Relaxed surfaces of Gd3Ga5O12 (Ia-3d)

Miller indices refer to the conventional cell with roughly a = 12.4 Å. A slab's termination, or an adsorbate's site, needn't be the most stable one. Unless it was free, the lattice is the bulk crystal's, which may come from another functional.

A (100) slab (40 Ga, 24 Gd and 96 O atoms), relaxed in r2SCAN with the first 68 atoms held:
160
Lattice="12.3755 0 0 0 12.3755 0 0 0 27.7555" pbc="T T F"
O 1.847 0.354 11.664
O 10.528 5.833 11.664
O 4.34 6.542 11.664
O 8.035 12.021 11.664
O 11.708 1.847 11.977
O 0.667 4.34 11.977
O 6.855 8.035 11.977
O 5.521 10.528 11.977
Ga 0 0 12.331
Ga 6.188 0 12.331
Ga 3.094 1.547 12.331
Gd 9.282 1.547 12.331
Gd 3.094 4.641 12.331
Ga 9.282 4.641 12.331
Ga 0 6.188 12.331
Ga 6.188 6.188 12.331
Ga 3.094 7.735 12.331
Gd 9.282 7.735 12.331
Gd 3.094 10.829 12.331
Ga 9.282 10.829 12.331
O 6.855 1.847 12.685
O 5.521 4.34 12.685
O 11.708 8.035 12.685
O 0.667 10.528 12.685
O 4.34 0.354 12.998
O 8.035 5.833 12.998
O 1.847 6.542 12.998
O 10.528 12.021 12.998
O 2.427 2.74 13.577
O 9.949 3.448 13.577
O 3.761 8.927 13.577
O 8.614 9.636 13.577
Gd 0 3.094 13.878
Ga 6.188 3.094 13.878
Ga 0 9.282 13.878
Gd 6.188 9.282 13.878
O 0.354 0.667 14.178
O 12.021 5.521 14.178
O 5.833 6.855 14.178
O 6.542 11.708 14.178
O 8.927 1.246 14.757
O 3.448 4.941 14.757
O 9.636 7.434 14.757
O 2.74 11.129 14.757
O 4.941 2.427 15.07
O 7.434 3.761 15.07
O 1.246 8.614 15.07
O 11.129 9.949 15.07
Ga 1.547 0 15.425
Gd 4.641 0 15.425
Ga 7.735 0 15.425
Gd 10.829 0 15.425
Ga 3.094 3.094 15.425
Ga 9.282 3.094 15.425
Gd 1.547 6.188 15.425
Ga 4.641 6.188 15.425
Gd 7.735 6.188 15.425
Ga 10.829 6.188 15.425
Ga 3.094 9.282 15.425
Ga 9.282 9.282 15.425
O 11.129 2.427 15.779
O 1.246 3.761 15.779
O 7.434 8.614 15.779
O 4.941 9.949 15.779
O 2.74 1.246 16.092
O 9.636 4.941 16.092
O 3.448 7.434 16.092
O 8.927 11.129 16.092
Gd 0 3.094 7.856
Gd 6.188 9.282 7.856
O 12.033 0.886 8.041
O 0.342 5.302 8.041
O 6.53 7.074 8.041
O 5.845 11.489 8.041
O 3.391 1.255 8.659
O 8.985 4.933 8.659
O 2.797 7.443 8.659
O 9.579 11.12 8.659
O 7.556 2.278 8.912
O 4.819 3.91 8.912
O 11.007 8.466 8.913
O 1.368 10.098 8.913
Ga 10.845 0.011 9.175
Ga 1.53 6.177 9.175
Ga 7.718 6.199 9.175
Ga 4.657 12.364 9.175
Gd 7.73 0.05 9.293
Gd 4.645 6.137 9.293
Gd 10.833 6.238 9.293
Gd 1.542 12.325 9.293
Ga 3.25 3.045 9.395
Ga 9.126 3.143 9.395
Ga 2.938 9.233 9.395
Ga 9.438 9.33 9.395
O 1.306 2.606 9.516
O 11.069 3.581 9.516
O 4.882 8.794 9.516
O 7.494 9.769 9.516
O 9.683 1.239 9.93
O 2.693 4.949 9.93
O 8.881 7.427 9.93
O 3.495 11.137 9.93
O 5.827 0.652 10.467
O 6.549 5.535 10.467
O 0.361 6.84 10.467
O 12.014 11.723 10.467
Gd 6.188 3.094 10.578
Gd 0 9.282 10.58
Ga 0 3.094 10.801
Ga 6.188 9.282 10.801
O 3.81 2.73 11.157
O 8.566 3.458 11.157
O 2.378 8.918 11.157
O 9.998 9.645 11.157
O 6.492 0.607 16.627
O 5.884 5.581 16.627
O 12.072 6.794 16.627
O 0.304 11.769 16.627
Gd 6.188 3.094 16.922
Gd 0 9.282 16.922
Ga 0 3.094 17.058
Ga 6.188 9.282 17.058
O 8.591 2.715 17.289
O 3.784 3.473 17.289
O 9.972 8.903 17.289
O 2.403 9.66 17.289
O 0.818 1.892 18.136
O 11.557 4.296 18.136
O 5.37 8.08 18.136
O 7.006 10.484 18.136
O 10.481 0.545 18.304
O 1.894 5.643 18.304
O 8.082 6.733 18.304
O 4.294 11.83 18.304
Ga 0.085 0.176 18.405
Ga 12.29 6.012 18.405
Ga 6.103 6.364 18.405
Ga 6.273 12.2 18.405
Gd 3.193 1.543 18.574
Gd 9.183 4.645 18.574
Gd 2.995 7.731 18.574
Gd 9.38 10.833 18.574
Ga 8.896 1.581 18.779
O 5.71 1.653 18.782
O 6.665 4.535 18.782
Ga 3.48 4.606 18.779
O 0.477 7.84 18.782
Ga 9.668 7.769 18.779
O 11.899 10.723 18.782
Ga 2.708 10.794 18.779
O 7.966 0.097 19.246
O 4.409 6.09 19.246
O 10.596 6.285 19.247
O 1.779 12.278 19.247
Ga 6.188 3.094 19.832
Ga 0 9.282 19.833
O 8.205 2.888 19.976
O 4.171 3.3 19.976
O 10.358 9.076 19.976
O 2.017 9.488 19.976

A (110) slab (40 Ga, 24 Gd and 96 O atoms), relaxed in r2SCAN:
160
Lattice="10.7175 0 0 -3.5725 10.1046 0 0 0 32.8816" pbc="T T F"
O 6.291 1.443 8.049
O -0.132 7.125 7.996
O 3.234 0.182 8.105
Ga 5.055 0.214 8.093
O 2.226 3.184 8.187
O 5.187 8.961 8.181
O -1.197 3.618 8.517
Ga -0.913 8.497 8.744
Ga 1.958 1.532 8.82
O 2.257 5.976 8.788
Gd 6.123 7.216 8.847
Gd 7.195 3.364 8.863
O -2.698 8.468 8.919
Ga 3.128 4.422 9.128
O 4.966 4.79 9.191
Gd -0.004 5.397 9.177
O 0.243 1 9.304
O 7.673 5.453 9.254
O 2.141 9.195 9.394
Ga -0.653 2.492 9.85
Gd 4.371 9.982 9.773
Ga 2.562 7.402 9.896
O 8.315 2.103 10.38
O 4.33 7.685 10.41
O 2.514 1.448 10.574
O -0.423 8.841 10.57
O 5.81 2.796 10.875
Ga 7.938 5.84 11.015
Gd -2.668 9.419 10.97
O 0.291 3.438 11.126
O 3.032 4.136 11.101
Ga 4.911 4.367 11.057
O 6.898 7.338 11.103
Gd 4.484 0.627 11.155
O -0.968 6.078 11.245
O 1.613 6.868 11.344
O 5.825 9.589 11.782
O 6.682 0.552 11.912
Ga 1.864 2.605 11.972
Ga 7.277 2.429 12.095
Ga 0.007 7.611 12.066
Ga 5.326 7.653 12.133
O 7.668 4.462 12.226
O 5.001 5.636 12.357
O 0.95 0.961 12.739
O 3.53 1.851 12.922
O -1.639 8.344 12.918
O 0.901 9.261 12.88
Gd -0.817 4.476 13.047
Ga 9.883 0.665 13.125
O 8.885 2.221 13.136
Gd 2.713 5.695 13.05
O 3.722 7.93 13.182
Ga 2.705 9.467 13.241
O 1.421 3.735 13.535
O 0.476 6.423 13.621
O 6.333 2.739 13.84
O 6.267 7.432 13.887
Gd 2.687 0.05 14.26
Ga 4.549 2.546 14.298
Gd 6.312 5.074 14.295
Ga -2.652 7.601 14.269
O 4.125 4.287 14.697
O 8.49 5.848 14.66
O 9.529 0.091 14.853
O 3.095 10.077 14.931
Ga 0.974 3.204 15.277
O -0.816 3.66 15.312
O 2.735 6.489 15.341
Ga 0.948 6.957 15.323
Gd 8.11 1.929 15.358
Gd 4.512 8.215 15.384
O 4.161 1.33 15.63
O -2.279 8.815 15.607
O 1.3 1.426 15.687
O 0.596 8.739 15.718
O 5.284 6.16 16.237
O 7.345 3.972 16.253
Ga 0.043 0.023 16.417
Ga -1.722 5.07 16.433
Ga 3.637 5.07 16.448
Ga 5.402 0.023 16.464
O 1.986 3.972 16.629
O -0.075 6.16 16.645
O 6.658 1.426 17.194
O 5.955 8.739 17.163
O 9.52 1.33 17.251
O 3.08 8.815 17.274
Gd 2.751 1.929 17.524
O 8.094 6.489 17.54
Gd -0.847 8.214 17.497
Ga 6.333 3.205 17.604
O 4.543 3.66 17.57
Ga 6.307 6.957 17.559
O 4.17 0.091 18.028
O -2.264 10.077 17.95
O -1.234 4.287 18.184
O 3.131 5.848 18.221
Gd 8.045 0.05 18.622
Ga -0.809 2.546 18.583
Gd 0.953 5.074 18.587
Ga 2.707 7.601 18.612
O 0.974 2.739 19.042
O 0.908 7.432 18.994
O 6.78 3.735 19.346
O 5.835 6.423 19.261
Ga -2.653 9.467 19.641
O 3.526 2.221 19.746
O -1.637 7.929 19.7
Ga 4.525 0.665 19.757
Gd 4.541 4.476 19.834
Gd 8.072 5.695 19.832
O 8.889 1.851 19.959
O 3.72 8.344 19.963
O 6.259 9.26 20.002
O 6.309 0.96 20.142
O -0.358 5.636 20.525
O 2.309 4.462 20.656
Ga -0.033 7.653 20.749
Ga 1.918 2.429 20.786
Ga 5.365 7.611 20.816
Ga 7.223 2.605 20.91
O 1.323 0.552 20.969
O 0.466 9.589 21.1
O 6.971 6.867 21.539
O 4.391 6.077 21.637
Gd 9.842 0.627 21.726
O 5.649 3.438 21.756
O 8.391 4.136 21.781
Ga -0.448 4.367 21.825
O 1.539 7.337 21.779
Ga 2.579 5.84 21.867
Gd 2.69 9.419 21.911
O 0.451 2.796 22.006
O 7.873 1.448 22.307
O 4.936 8.841 22.311
O 2.956 2.103 22.501
O -1.029 7.685 22.471
Ga 4.706 2.493 23.031
Ga 7.921 7.403 22.986
Gd -0.989 9.983 23.109
O -3.218 9.195 23.488
O 5.601 0.999 23.577
O 2.311 5.453 23.627
O -0.393 4.789 23.691
Gd 5.358 5.396 23.703
Ga 8.487 4.422 23.754
Gd 1.836 3.364 24.019
Gd 0.763 7.215 24.035
O 2.66 8.466 23.962
Ga 7.316 1.532 24.062
O 7.618 5.977 24.094
Ga 4.446 8.496 24.137
O 4.162 3.619 24.364
O 7.582 3.185 24.693
O -0.171 8.963 24.7
O 8.592 0.182 24.776
Ga 10.413 0.215 24.788
O 0.93 1.444 24.833
O 5.228 7.125 24.883

A (100) slab (40 Ga, 24 Gd and 96 O atoms), relaxed in r2SCAN with the first 64 atoms held:
160
Lattice="12.3755 0 0 0 12.3755 0 0 0 27.455" pbc="T T F"
O 8.927 1.246 11.664
O 3.448 4.941 11.664
O 9.636 7.434 11.664
O 2.74 11.129 11.664
O 4.941 2.427 11.977
O 7.434 3.761 11.977
O 1.246 8.614 11.977
O 11.129 9.949 11.977
Ga 1.547 0 12.331
Gd 4.641 0 12.331
Ga 7.735 0 12.331
Gd 10.829 0 12.331
Ga 3.094 3.094 12.331
Ga 9.282 3.094 12.331
Gd 1.547 6.188 12.331
Ga 4.641 6.188 12.331
Gd 7.735 6.188 12.331
Ga 10.829 6.188 12.331
Ga 3.094 9.282 12.331
Ga 9.282 9.282 12.331
O 11.129 2.427 12.685
O 1.246 3.761 12.685
O 7.434 8.614 12.685
O 4.941 9.949 12.685
O 2.74 1.246 12.998
O 9.636 4.941 12.998
O 3.448 7.434 12.998
O 8.927 11.129 12.998
O 6.542 0.667 13.577
O 5.833 5.521 13.577
O 12.021 6.855 13.577
O 0.354 11.708 13.577
Ga 0 3.094 13.878
Gd 6.188 3.094 13.878
Gd 0 9.282 13.878
Ga 6.188 9.282 13.878
O 8.614 2.74 14.178
O 3.761 3.448 14.178
O 9.949 8.927 14.178
O 2.427 9.636 14.178
O 10.528 0.354 14.757
O 1.847 5.833 14.757
O 8.035 6.542 14.757
O 4.34 12.021 14.757
O 0.667 1.847 15.07
O 11.708 4.34 15.07
O 5.521 8.035 15.07
O 6.855 10.528 15.07
Ga 0 0 15.425
Ga 6.188 0 15.425
Gd 3.094 1.547 15.425
Ga 9.282 1.547 15.425
Ga 3.094 4.641 15.425
Gd 9.282 4.641 15.425
Ga 0 6.188 15.425
Ga 6.188 6.188 15.425
Gd 3.094 7.735 15.425
Ga 9.282 7.735 15.425
Ga 3.094 10.829 15.425
Gd 9.282 10.829 15.425
O 5.521 1.847 15.779
O 6.855 4.34 15.779
O 0.667 8.035 15.779
O 11.708 10.528 15.779
Ga 0 3.094 7.384
Ga 6.188 9.282 7.384
Gd 6.188 3.094 7.855
Gd 0 9.282 7.856
O 3.971 2.766 8.021
O 8.404 3.422 8.021
O 2.217 8.954 8.021
O 10.159 9.609 8.021
O 1.821 0.307 8.606
O 10.554 5.881 8.606
O 4.366 6.495 8.606
O 8.009 12.069 8.606
O 11.661 1.848 8.797
O 0.714 4.339 8.797
O 6.902 8.036 8.798
O 5.474 10.527 8.798
Ga 3.113 1.549 9.135
Ga 9.262 4.639 9.135
Ga 3.074 7.737 9.136
Ga 9.301 10.826 9.136
Gd 9.249 1.575 9.329
Gd 3.127 4.613 9.329
Gd 9.315 7.763 9.329
Gd 3.061 10.8 9.329
Ga 0.056 0.184 9.362
Ga 12.319 6.004 9.362
Ga 6.131 6.372 9.361
Ga 6.244 12.191 9.361
O 6.697 1.79 9.509
O 5.679 4.398 9.509
O 11.867 7.978 9.51
O 0.509 10.585 9.51
O 4.363 0.315 9.756
O 8.012 5.873 9.756
O 1.824 6.503 9.757
O 10.551 12.06 9.757
O 2.444 2.715 10.426
O 9.931 3.472 10.426
O 3.743 8.903 10.427
O 8.632 9.66 10.427
Gd 0 3.094 10.793
Ga 6.188 3.094 10.825
Ga 0 9.282 10.825
Gd 6.188 9.282 10.793
O 0.362 0.726 11.11
O 12.014 5.462 11.11
O 5.826 6.914 11.11
O 6.55 11.65 11.11
O 8.051 0.337 16.026
O 4.324 5.851 16.026
O 10.512 6.525 16.026
O 1.863 12.039 16.026
O 10.001 2.74 16.561
O 2.374 3.448 16.561
O 8.562 8.928 16.561
O 3.814 9.635 16.561
Ga 6.188 3.094 17.1
Ga 0 9.282 17.1
O 12.076 0.659 17.231
O 0.3 5.528 17.231
O 6.488 6.847 17.231
O 5.888 11.716 17.231
Gd 0 3.094 17.269
Gd 6.188 9.282 17.268
O 3.593 1.254 17.768
O 8.782 4.933 17.768
O 2.594 7.443 17.768
O 9.781 11.121 17.768
O 7.526 2.369 18.099
O 4.85 3.819 18.099
O 11.038 8.556 18.099
O 1.338 10.007 18.099
Ga 9.319 3.015 18.348
Ga 3.057 3.173 18.348
Ga 9.244 9.202 18.348
Ga 3.131 9.361 18.348
Gd 1.635 0.02 18.469
Ga 10.884 0.025 18.488
Ga 1.491 6.162 18.488
Gd 4.553 6.207 18.47
Ga 7.679 6.214 18.488
Gd 10.741 6.168 18.469
Ga 4.697 12.349 18.488
Gd 7.823 12.356 18.47
O 1.461 2.287 18.788
O 10.914 3.901 18.788
O 4.727 8.474 18.787
O 7.649 10.089 18.787
O 9.653 1.238 19.048
O 2.723 4.95 19.048
O 8.911 7.426 19.048
O 3.465 11.137 19.048
O 5.928 0.537 19.785
O 6.447 5.651 19.785
O 0.259 6.729 19.783
O 12.116 11.834 19.783
